Relaxed surfaces of NiCoSi2 (R3)

Miller indices refer to the conventional cell with roughly a = 6.2 Å, c = 15.3 Å. A slab's termination, or an adsorbate's site, needn't be the most stable one. Unless it was free, the lattice is the bulk crystal's, which may come from another functional.

A (2-1-16) slab (24 Co, 24 Ni and 48 Si atoms), relaxed in r2SCAN with the first 32 atoms held:
96
Lattice="8.8349 0 0 4.4091 9.8852 0 0 0 24.548" pbc="T T F"
Ni 8.127 4.04 10.983
Co 3.776 4.067 11.035
Si 7.253 8.975 10.958
Si 11.73 8.955 11.04
Si 3.738 1.674 11.201
Ni 7.289 6.591 11.209
Co 11.648 6.65 11.178
Si 8.104 1.65 11.271
Si 5.9 3.219 11.364
Si 1.537 3.303 11.388
Co 5.072 8.204 11.38
Ni 9.431 8.178 11.458
Co 5.953 0.832 11.576
Ni 1.535 0.914 11.61
Si 9.525 5.812 11.594
Si 5.044 5.888 11.616
Si 2.844 5.023 12.932
Ni 3.718 0.088 12.957
Co 8.202 0.115 13.009
Si 7.321 5.003 13.014
Ni 2.88 2.639 13.183
Co 7.239 2.698 13.152
Si 3.738 7.607 13.175
Si 8.104 7.584 13.245
Si 5.9 9.152 13.338
Ni 5.022 4.226 13.432
Co 9.498 4.252 13.354
Si 10.372 9.236 13.362
Si 5.116 1.86 13.568
Si 9.469 1.936 13.59
Co 5.953 6.765 13.55
Ni 10.37 6.847 13.584
Si 11.656 6.951 7.045
Si 7.302 6.949 7.066
Ni 3.799 2.021 7.238
Si 12.671 9.605 7.211
Si 1.552 1.266 7.299
Si 6.01 1.302 7.261
Co 8.236 2.04 7.26
Ni 2.866 4.657 7.337
Si 8.158 9.578 7.273
Si 5.124 3.864 7.423
Si 9.476 3.922 7.444
Co 7.252 4.675 7.369
Co 9.458 6.199 7.531
Ni 4.999 6.208 7.58
Co 6.019 8.766 7.675
Ni 10.424 8.798 7.673
Si 7.217 3.019 8.94
Si 2.879 3.015 9.003
Ni 3.754 8.016 9.069
Co 8.226 8.035 9.085
Si 8.159 5.604 9.229
Co 2.834 0.707 9.252
Ni 7.274 0.653 9.263
Si 3.685 5.596 9.294
Si 10.336 7.171 9.363
Si 5.976 7.253 9.39
Co 5.073 2.264 9.468
Ni 9.443 2.255 9.535
Co 10.379 4.774 9.642
Si 5.117 9.804 9.564
Si 9.483 9.868 9.576
Ni 5.939 4.844 9.673
Ni 3.725 6.046 14.9
Co 8.185 6.061 14.938
Si 7.29 1.034 14.969
Si 2.921 1.011 15.054
Co 7.229 8.618 15.068
Ni 11.715 8.575 15.101
Si 3.72 3.633 15.238
Si 8.187 3.662 15.181
Co 5.071 0.294 15.295
Si 10.326 5.216 15.304
Si 5.955 5.311 15.341
Ni 0.621 0.289 15.352
Co 1.594 2.799 15.492
Ni 5.997 2.871 15.519
Si 5.09 7.812 15.618
Si 9.429 7.874 15.602
Co 3.846 2.082 16.92
Ni 8.211 2.072 16.89
Ni 7.261 4.645 17.049
Co 2.793 4.669 17.004
Si 7.288 6.984 17.095
Co 5.074 6.19 17.222
Ni 9.468 6.194 17.244
Si 11.739 6.944 17.228
Si 5.995 1.194 17.3
Co 10.443 8.78 17.306
Si 8.226 9.576 17.294
Si 12.587 9.57 17.332
Si 1.619 1.337 17.381
Ni 6.009 8.879 17.357
Si 5.028 3.946 17.514
Si 9.526 3.872 17.531

A (01-12) slab (12 Co, 12 Ni and 24 Si atoms), relaxed in r2SCAN with the first 16 atoms held:
48
Lattice="6.2413 0 0 0 6.2531 0 0 0 26.0321" pbc="T T F"
Ni 3.977 3.127 11.427
Co 0.938 0 11.486
Si 3.101 0.924 11.519
Si 6.225 4.13 11.455
Si 5.619 1.518 12.31
Ni 1.537 2.535 12.359
Si 2.502 4.731 12.364
Co 4.664 5.573 12.36
Co 3.754 1.588 13.643
Si 1.576 0.598 13.669
Si 4.613 3.732 13.727
Ni 0.586 4.669 13.702
Si 5.206 0 14.512
Ni 6.234 2.176 14.538
Si 2.159 3.127 14.564
Co 3.072 5.345 14.605
Si 3.007 0.993 7.078
Si 6.132 4.045 7.073
Co 3.982 3.103 7.223
Ni 0.857 6.224 7.198
Si 5.571 1.592 7.668
Si 2.424 4.662 7.659
Co 1.482 2.457 7.996
Ni 4.618 5.632 7.958
Si 4.709 3.692 9.229
Si 1.502 0.588 9.302
Ni 3.732 1.518 9.314
Co 0.63 4.673 9.282
Si 2.105 3.126 10.055
Ni 3.105 5.306 10.142
Si 5.293 6.25 10.105
Co 6.194 2.224 10.201
Ni 0.854 0.01 15.828
Si 3.101 0.997 15.923
Co 4.045 3.136 15.88
Si 6.207 4.037 15.983
Co 1.558 2.459 16.746
Si 2.513 4.643 16.74
Ni 4.68 5.626 16.725
Si 5.625 1.592 16.785
Co 0.644 4.735 18.023
Ni 3.709 1.585 18.095
Si 4.682 3.774 18.322
Si 1.508 0.639 18.366
Co 6.233 2.218 18.827
Ni 3.138 5.363 18.807
Si 2.092 3.206 18.938
Si 5.318 0.074 18.962

A (12-32) slab (24 Co, 24 Ni and 48 Si atoms), relaxed in r2SCAN with the first 32 atoms held:
96
Lattice="8.8349 0 0 -4.3923 9.8702 0 0 0 24.5712" pbc="T T F"
Si 0.731 2.978 10.964
Si 5.097 3.048 10.987
Ni -2.863 7.961 11.003
Co 1.613 8.021 10.974
Co 0.633 0.666 11.149
Ni 5.117 0.692 11.202
Si 1.582 5.642 11.223
Si 5.94 5.565 11.19
Si -0.618 7.214 11.321
Co 2.881 2.242 11.436
Ni 7.3 2.265 11.35
Si 3.736 7.186 11.396
Si -1.52 9.795 11.549
Ni -0.596 4.764 11.561
Co 3.763 4.842 11.587
Si 2.952 9.764 11.63
Si 0.748 8.898 12.941
Ni 1.546 4.011 12.98
Co 6.022 4.071 12.951
Si -3.721 8.968 12.964
Co 0.65 6.586 13.126
Si 1.514 1.615 13.167
Si 5.991 1.692 13.2
Ni 5.134 6.612 13.179
Si 3.791 3.264 13.298
Ni -1.518 8.185 13.327
Si -0.69 3.236 13.373
Co 2.898 8.162 13.413
Ni 3.813 0.814 13.538
Si 2.889 5.845 13.526
Co 8.172 0.892 13.564
Si -1.474 5.814 13.607
Si 0.654 1.025 7.048
Si 5.138 0.985 7.027
Si 1.592 3.631 7.218
Si 6.072 3.666 7.204
Si 3.863 5.244 7.232
Ni 1.653 5.963 7.235
Co 6.08 5.969 7.228
Si -0.599 5.2 7.263
Ni -3.715 8.603 7.323
Co 0.687 8.588 7.333
Si -1.456 7.803 7.44
Si 2.916 7.857 7.371
Ni 2.847 0.269 7.486
Co 7.266 0.253 7.574
Co -0.583 2.849 7.649
Ni 3.878 2.821 7.652
Si 5.135 6.926 8.944
Co 1.643 2.122 9.044
Si 0.651 6.976 8.963
Ni 6.006 2.046 9.068
Co 5.093 4.62 9.216
Si 1.534 9.486 9.219
Si -2.827 9.579 9.246
Si 8.228 1.295 9.326
Ni 0.691 4.629 9.258
Si 3.745 1.247 9.381
Ni 2.905 6.216 9.446
Si -1.508 3.9 9.489
Co -1.541 6.181 9.507
Si 2.96 3.883 9.598
Ni 3.832 8.705 9.632
Co -0.656 8.766 9.64
Co 1.595 0.13 14.891
Ni 5.959 0.091 14.922
Co 5.062 2.656 15.04
Si 5.175 4.924 14.983
Si 0.707 4.984 15.003
Ni 0.712 2.647 15.088
Si 1.551 7.545 15.173
Si -2.801 7.619 15.206
Co -1.52 4.227 15.334
Ni 2.884 4.229 15.281
Si -0.669 9.166 15.349
Si 3.811 9.206 15.267
Ni 3.865 6.729 15.468
Co -0.605 6.796 15.501
Si 2.915 1.87 15.625
Si 7.267 1.918 15.555
Co 1.671 6.02 16.872
Ni 6.049 6.004 16.906
Co -3.801 8.588 16.981
Si 0.755 0.994 17.113
Ni 0.707 8.579 17.054
Co 2.903 0.227 17.23
Ni 7.292 0.267 17.197
Si 5.097 1.033 17.162
Ni -0.547 2.857 17.302
Co 3.848 2.901 17.314
Si 1.644 3.648 17.335
Si 6.016 3.607 17.255
Si -0.534 5.217 17.307
Si 3.809 5.183 17.344
Si 2.948 7.813 17.516
Si -1.536 7.852 17.497

A (11-20) slab (16 Co, 16 Ni and 32 Si atoms), relaxed in r2SCAN with the first 22 atoms held:
64
Lattice="6.2413 0 0 -0.0238 8.8349 0 0 0 26.2077" pbc="T T F"
Ni 1.537 5.965 11.334
Co 1.555 1.549 11.422
Co 6.205 3.793 11.65
Ni -0.008 8.144 11.692
Si 5.634 1.552 12.263
Ni 3.718 2.89 12.326
Co 3.754 7.249 12.28
Si 5.619 5.915 12.35
Si 3.116 0.643 12.865
Si 3.101 5.124 12.945
Si 1.504 2.916 13.263
Si 1.576 7.274 13.27
Ni 0.868 0.616 13.868
Si 5.292 3.752 13.868
Co 0.938 5.091 13.868
Si 5.206 8.118 13.868
Ni 4.67 1.548 14.46
Co 4.664 5.966 14.549
Ni 3.125 3.726 14.818
Co 3.072 8.21 14.776
Co 0.645 2.831 15.406
Si 2.502 5.969 15.39
Si 1.341 2.848 7.041
Si 1.358 7.23 7.076
Si 5.155 8.151 7.623
Ni 0.838 0.59 7.704
Si 5.21 3.803 7.652
Co 0.872 5.01 7.695
Ni 4.691 1.602 8.299
Co 4.718 6.029 8.396
Ni 3.084 3.714 8.496
Co 3.046 8.151 8.519
Si 2.53 5.926 8.926
Si 2.527 1.473 9.04
Co 0.645 2.814 9.252
Ni 0.603 7.286 9.31
Si -0.007 5.06 9.745
Si 6.206 0.701 9.817
Si 4.687 2.873 10.145
Si 4.59 7.348 10.141
Si 2.098 3.694 10.715
Si 2.162 8.17 10.719
Co 4.037 0.676 10.752
Ni 3.952 5.019 10.752
Ni 0.615 7.292 15.448
Si 2.498 1.497 15.506
Si -0.002 5.076 15.986
Si 0.001 0.719 16.075
Si 4.702 2.851 16.404
Si 4.62 7.337 16.384
Co 4.053 0.656 16.898
Ni 3.963 5.027 16.884
Si 2.072 3.672 17.196
Si 2.127 8.141 17.174
Ni 1.559 5.948 17.645
Co 1.57 1.5 17.678
Co 6.162 3.859 17.801
Ni 6.171 8.203 17.866
Co 3.789 7.21 18.443
Si 5.692 1.587 18.529
Ni 3.768 2.825 18.5
Si 5.667 5.955 18.547
Si 3.289 0.589 19.091
Si 3.27 5.072 19.131

A (10-14) slab (16 Co, 16 Ni and 32 Si atoms), relaxed in r2SCAN with the first 21 atoms held:
64
Lattice="6.2531 0 0 0 8.8349 0 0 0 26.1697" pbc="T T F"
Si 5.648 2.912 10.799
Ni 0 0.613 11.442
Co 0 5.089 11.36
Co 1.538 2.83 11.659
Ni 1.584 7.306 11.706
Si 2.203 0.707 12.318
Co 4.035 3.793 12.338
Si 2.123 5.06 12.314
Ni 4.077 8.144 12.297
Si 4.648 1.554 12.915
Si 4.735 5.917 12.918
Si 0 3.755 13.251
Si 0 8.12 13.325
Si 2.529 2.861 13.837
Ni 0.592 1.552 13.879
Co 0.68 5.97 13.873
Si 2.521 7.337 13.92
Co 3.127 0.68 14.48
Ni 3.127 5.039 14.562
Ni 4.711 2.897 14.827
Co 4.665 7.256 14.779
Si 0.264 3.838 7.061
Si 0.124 8.162 7.094
Si 2.604 2.806 7.646
Ni 0.657 1.606 7.706
Co 0.72 6.027 7.734
Si 2.588 7.302 7.652
Co 3.081 0.618 8.344
Ni 3.087 4.983 8.391
Ni 4.736 2.903 8.52
Co 4.701 7.301 8.545
Si 5.232 0.688 9.002
Si 5.302 5.147 9.009
Ni 0.93 3.754 9.307
Co 0.897 8.216 9.293
Si 1.606 1.497 9.793
Si 1.528 5.976 9.8
Si 3.146 8.165 10.133
Si 3.145 3.682 10.199
Si 5.656 7.273 10.687
Co 3.83 1.565 10.768
Ni 3.748 5.967 10.769
Ni 0.912 3.754 15.41
Si 5.247 0.652 15.459
Si 5.325 5.143 15.478
Co 0.879 8.217 15.452
Si 1.589 1.491 16.029
Si 1.501 5.963 16.039
Si 3.12 3.708 16.43
Si 3.117 8.188 16.379
Co 3.801 1.58 16.907
Ni 3.739 5.995 16.901
Si 5.67 2.937 17.249
Si 5.682 7.329 17.161
Co 6.236 5.118 17.649
Ni 6.207 0.681 17.707
Co 1.586 2.777 17.798
Ni 1.621 7.252 17.866
Co 3.982 3.835 18.473
Si 2.075 5.018 18.522
Ni 4.013 8.225 18.487
Si 2.106 0.676 18.565
Si 4.423 1.627 19.143
Si 4.578 5.974 19.111
